Relaxed crystal structures

TaTeS (P-3m1), relaxed in optB86b-vdW:
{"group": "P-3m1", "cell": {"a": 3.497, "c": 13.191}, "sites": [["Ta", "2c", 0, 0, 0.2143], ["S", "2d", "1/3", "2/3", 0.1062], ["Te", "2d", "1/3", "2/3", 0.3622]]}

TaTeS (R-3m), no spin, relaxed in optB86b-vdW:
{"group": "R-3m", "cell": {"a": 3.496, "c": 38.925}, "sites": [["Ta", "6c", 0, 0, 0.0725], ["S", "6c", 0, 0, 0.7026], ["Te", "6c", 0, 0, 0.7894]]}

TaMoTe2S2 (P-3m1), relaxed in optB86b-vdW:
{"group": "P-3m1", "cell": {"a": 3.405, "c": 26.412}, "sites": [["Ta", "2d", "1/3", "2/3", 0.1154], ["S", "2d", "2/3", "1/3", 0.0574], ["S", "2d", "2/3", "1/3", 0.1739], ["Mo", "2d", "2/3", "1/3", 0.3645], ["Te", "2d", "1/3", "2/3", 0.2935], ["Te", "2d", "1/3", "2/3", 0.4353]]}

TaMoTe2S2 (P-3m1), relaxed in r2SCAN+rVV10:
{"group": "P-3m1", "cell": {"a": 3.42, "c": 26.605}, "sites": [["Ta", "2d", "1/3", "2/3", 0.1143], ["S", "2d", "2/3", "1/3", 0.0571], ["S", "2d", "2/3", "1/3", 0.1719], ["Mo", "2d", "2/3", "1/3", 0.3641], ["Te", "2d", "1/3", "2/3", 0.2946], ["Te", "2d", "1/3", "2/3", 0.4335]]}

TaMoTe2S2 (R-3m), relaxed in optB86b-vdW:
{"group": "R-3m", "cell": {"a": 3.405, "c": 78.797}, "sites": [["Ta", "6c", 0, 0, 0.0377], ["S", "6c", 0, 0, 0.685], ["S", "6c", 0, 0, 0.7241], ["Mo", "6c", 0, 0, 0.7879], ["Te", "6c", 0, 0, 0.0974], ["Te", "6c", 0, 0, 0.145]]}

TaWTe2S2 (R-3m), relaxed in optB86b-vdW:
{"group": "R-3m", "cell": {"a": 3.41, "c": 78.807}, "sites": [["Ta", "6c", 0, 0, 0.0377], ["S", "6c", 0, 0, 0.685], ["S", "6c", 0, 0, 0.724], ["W", "6c", 0, 0, 0.7878], ["Te", "6c", 0, 0, 0.0973], ["Te", "6c", 0, 0, 0.145]]}

TaNbTe2S2 (P-3m1), relaxed in optB86b-vdW:
{"group": "P-3m1", "cell": {"a": 3.457, "c": 26.161}, "sites": [["Nb", "2d", "1/3", "2/3", 0.1136], ["S", "2d", "2/3", "1/3", 0.0559], ["S", "2d", "2/3", "1/3", 0.1722], ["Ta", "2d", "2/3", "1/3", 0.3642], ["Te", "2d", "1/3", "2/3", 0.2898], ["Te", "2d", "1/3", "2/3", 0.4385]]}
